Relaxed point defects in Zr2Si (I4/mcm)

Each is one defect in a periodic cell, named by the atoms that it adds and removes. Nearby atoms may have rearranged, and its site needn't be the most stable one. Unless it was free, the lattice is the bulk crystal's, which may come from another functional.

Mn in place of one Zr atom (MnSi16Zr31, net moment 2.7 μB), relaxed in r2SCAN:
48
Lattice="0 0 10.5958 6.6285 -6.6285 -5.2979 6.6285 6.6285 5.2979" pbc="T T T"
Zr 7.671 -4.352 -2.655
Si 6.631 -6.621 -1.328
Si 3.322 -3.312 -1.328
Zr 5.587 -4.356 0
Zr 7.671 -2.271 0
Zr 4.363 -1.044 0
Zr 10.981 -1.046 0
Si 6.631 -6.621 1.328
Si 3.322 -3.312 1.328
Si 6.626 -0.003 1.323
Si 13.251 0.005 1.318
Zr 2.267 -1.048 2.649
Zr 4.35 1.036 2.649
Zr 7.671 -4.352 2.655
Zr 5.591 -2.272 2.655
Zr 8.889 -1.053 2.654
Zr 10.984 1.042 2.65
Zr 7.674 2.264 2.651
Si 9.925 -3.299 3.984
Si 6.643 -0.018 3.984
Si 3.312 3.311 3.974
Zr 5.607 -4.336 5.298
Mn 7.705 -2.237 5.298
Zr 4.37 -1.053 5.298
Zr 10.991 -1.041 5.298
Zr 2.271 1.049 5.298
Zr 8.902 1.048 5.298
Zr 5.587 2.246 5.298
Zr 7.676 4.358 5.298
Si 9.925 -3.299 6.612
Si 6.643 -0.018 6.612
Si 3.312 3.311 6.621
Zr 5.591 -2.272 7.941
Zr 8.889 -1.053 7.942
Zr 2.267 -1.048 7.947
Zr 4.35 1.036 7.947
Zr 10.984 1.042 7.946
Zr 7.674 2.264 7.945
Zr 5.579 4.36 7.949
Si 6.626 -0.003 9.272
Si 13.251 0.005 9.278
Si 9.947 3.308 9.278
Zr 8.896 1.038 10.596
Zr 2.262 1.056 10.596
Zr 5.561 2.273 10.596
Zr 7.672 4.361 10.596
Si 9.947 3.308 11.914
Zr 5.579 4.36 13.243

Mn in place of one Si atom (MnSi15Zr32, net moment 3.1 μB), relaxed in r2SCAN:
48
Lattice="0 0 10.5958 6.6285 -6.6285 -5.2979 6.6285 6.6285 5.2979" pbc="T T T"
Zr 7.687 -4.334 -2.632
Si 3.323 -3.307 -1.323
Zr 5.593 -4.357 0.004
Zr 7.678 -2.27 0
Zr 4.369 -1.044 0
Zr 10.971 -1.05 -0.013
Si 3.323 -3.315 1.327
Mn 0.005 0.003 1.326
Si 6.634 0.003 1.327
Zr 7.674 -4.356 2.649
Zr 5.59 -2.27 2.652
Zr 2.296 -1.05 2.666
Zr 8.898 -1.044 2.652
Zr 4.369 1.05 2.653
Zr 10.971 1.056 2.666
Zr 7.678 2.276 2.652
Si 0.005 0.003 3.932
Si 3.316 -3.315 3.975
Si 9.944 -3.307 3.975
Si 6.634 0.003 3.975
Si 3.323 3.313 3.975
Zr 5.581 -4.335 5.284
Zr 7.681 -2.261 5.298
Zr 4.361 -1.041 5.298
Zr 10.993 -1.037 5.303
Zr 2.274 1.044 5.302
Zr 8.906 1.047 5.298
Zr 5.587 2.267 5.298
Zr 7.686 4.34 5.284
Si 3.316 -3.308 6.624
Si 0.005 0.003 6.624
Si 6.634 0.003 6.624
Si 3.316 3.314 6.624
Zr 2.274 -1.038 7.947
Zr 10.993 1.043 7.946
Zr 5.587 -2.261 7.95
Zr 8.906 -1.041 7.95
Zr 4.361 1.047 7.95
Zr 7.681 2.267 7.951
Zr 5.581 4.34 7.964
Si 0.005 0.003 9.316
Si 6.634 0.003 9.273
Zr 8.898 1.05 10.596
Zr 2.297 1.056 10.582
Zr 5.59 2.275 10.596
Zr 7.674 4.362 10.6
Si 3.323 3.321 11.922
Zr 5.593 4.362 13.244
